Relaxed crystal structures

Al11O15N (P1), relaxed in r2SCAN:
{"group": "P1", "cell": {"a": 5.58, "b": 5.642, "c": 7.872, "alpha": 89.85, "beta": 88.84, "gamma": 89.77}, "sites": [["Al", "1a", 0, 0, 0], ["Al", "1a", 0.0009, 0.4875, 0.0002], ["Al", "1a", 0.0145, 0.2455, 0.6168], ["Al", "1a", 0.0311, 0.7396, 0.3555], ["Al", "1a", 0.2668, 0.2421, 0.2382], ["Al", "1a", 0.2721, 0.7498, 0.7372], ["Al", "1a", 0.5007, 0.745, 0.1191], ["Al", "1a", 0.5196, 0.236, 0.8568], ["Al", "1a", 0.5343, 0.002, 0.4844], ["Al", "1a", 0.5328, 0.4884, 0.4743], ["Al", "1a", 0.7596, 0.7499, 0.738], ["O", "1a", 0.0163, 0.9745, 0.7453], ["O", "1a", 0.0171, 0.5157, 0.7461], ["O", "1a", 0.035, 0.4869, 0.2278], ["O", "1a", 0.0365, 0.9951, 0.2283], ["O", "1a", 0.242, 0.7405, 0.978], ["O", "1a", 0.2484, 0.2436, 0.9927], ["O", "1a", 0.2812, 0.2465, 0.4818], ["O", "1a", 0.283, 0.7342, 0.4968], ["O", "1a", 0.497, 0.4889, 0.245], ["O", "1a", 0.4975, 0.9958, 0.2508], ["O", "1a", 0.5161, 0.5079, 0.7297], ["O", "1a", 0.7531, 0.2488, 0.4987], ["O", "1a", 0.7619, 0.7383, 0.4896], ["O", "1a", 0.7754, 0.7425, 0.9853], ["O", "1a", 0.7877, 0.2458, 0.972], ["N", "1a", 0.5149, 0.9737, 0.727]]}

K2(NO2)(NO3) (P1), relaxed in r2SCAN:
{"group": "P1", "cell": {"a": 4.494, "b": 5.19, "c": 6.708, "alpha": 89.55, "beta": 106.12, "gamma": 94.23}, "sites": [["K", "1a", 0, 0, 0], ["K", "1a", 0.1632, 0.5308, 0.5158], ["N", "1a", 0.5041, 0.4641, 0.0081], ["N", "1a", 0.581, 0.0433, 0.5329], ["O", "1a", 0.3149, 0.041, 0.4076], ["O", "1a", 0.429, 0.6841, 0.9404], ["O", "1a", 0.7025, 0.248, 0.6289], ["O", "1a", 0.7199, 0.8408, 0.566], ["O", "1a", 0.7752, 0.457, 0.1243]]}

Ga3O3N (R-3m), relaxed in r2SCAN:
{"group": "R-3m", "cell": {"a": 5.841, "c": 14.555}, "sites": [["Ga", "3a", 0, 0, 0], ["Ga", "6c", 0, 0, 0.3631], ["Ga", "9d", 0.5, 0, 0.5], ["O", "18h", 0.1596, 0.8404, 0.0805], ["N", "6c", 0, 0, 0.2329]]}

Ga3O3N (Ima2), relaxed in r2SCAN:
{"group": "Ima2", "cell": {"a": 5.893, "b": 8.252, "c": 5.908}, "sites": [["Ga", "4b", 0.25, 0.1152, 0.003], ["Ga", "4a", 0, 0, 0.4744], ["Ga", "4b", 0.25, 0.7543, 0.2383], ["O", "8c", 0.9891, 0.2531, -0.0055], ["O", "4b", 0.25, 0.9876, 0.7297], ["N", "4b", 0.25, 0.9873, 0.2643]]}

Zr7O11N2 (P1), relaxed in r2SCAN:
{"group": "P1", "cell": {"a": 8.08, "b": 8.09, "c": 8.12, "alpha": 72.8, "beta": 72.28, "gamma": 72.46}, "sites": [["Zr", "1a", 0, 0, 0], ["Zr", "1a", 0.0128, 0.8403, 0.6352], ["Zr", "1a", 0.0834, 0.5769, 0.284], ["Zr", "1a", 0.1568, 0.3866, 0.9206], ["Zr", "1a", 0.2127, 0.1876, 0.5854], ["Zr", "1a", 0.3302, 0.9456, 0.2369], ["Zr", "1a", 0.3958, 0.6948, 0.8932], ["Zr", "1a", 0.4401, 0.5077, 0.5375], ["Zr", "1a", 0.5212, 0.317, 0.1823], ["Zr", "1a", 0.6052, 0.1012, 0.7932], ["Zr", "1a", 0.6917, 0.8857, 0.4111], ["Zr", "1a", 0.7474, 0.702, 0.0441], ["Zr", "1a", 0.8064, 0.491, 0.7146], ["Zr", "1a", 0.893, 0.2254, 0.3389], ["O", "1a", 0.1144, 0.0537, 0.4419], ["O", "1a", 0.1201, 0.144, 0.1164], ["O", "1a", 0.2007, 0.9408, 0.7674], ["O", "1a", 0.2087, 0.8007, 0.1162], ["O", "1a", 0.2517, 0.7353, 0.4468], ["O", "1a", 0.2734, 0.5959, 0.7648], ["O", "1a", 0.2855, 0.4717, 0.0779], ["O", "1a", 0.308, 0.4175, 0.392], ["O", "1a", 0.442, 0.0655, 0.4048], ["O", "1a", 0.4829, 0.1453, 0.0586], ["O", "1a", 0.5147, 0.871, 0.9381], ["O", "1a", 0.5668, 0.7644, 0.2734], ["O", "1a", 0.5793, 0.7004, 0.6296], ["O", "1a", 0.6401, 0.3881, 0.3508], ["O", "1a", 0.6489, 0.351, 0.6932], ["O", "1a", 0.7791, 0.1266, 0.1886], ["O", "1a", 0.8849, 0.7921, 0.1945], ["O", "1a", 0.9213, 0.6901, 0.509], ["O", "1a", 0.9503, 0.5985, 0.8249], ["O", "1a", 0.9504, 0.4746, 0.1572], ["O", "1a", 0.9843, 0.3671, 0.4853], ["O", "1a", 0.9962, 0.263, 0.8232], ["N", "1a", 0.3509, 0.2653, 0.7179], ["N", "1a", 0.6274, 0.5181, 0.9774], ["N", "1a", 0.7751, 0.0211, 0.5471], ["N", "1a", 0.8458, 0.9315, 0.8737]]}

Zr4O5N2 (I4cm), relaxed in r2SCAN:
{"group": "I4cm", "cell": {"a": 10.21, "c": 10.089}, "sites": [["Zr", "4a", 0, 0, 0], ["Zr", "4b", 0.5, 0, 0.0346], ["Zr", "8c", 0.229, 0.729, 0.0233], ["Zr", "16d", 0.0297, 0.2443, 0.2508], ["O", "8c", 0.122, 0.622, 0.1802], ["O", "16d", 0.1036, 0.137, 0.6262], ["O", "16d", 0.1169, 0.1495, 0.8808], ["N", "8c", 0.1105, 0.6105, 0.8914], ["N", "8c", 0.1365, 0.6365, 0.6127]]}
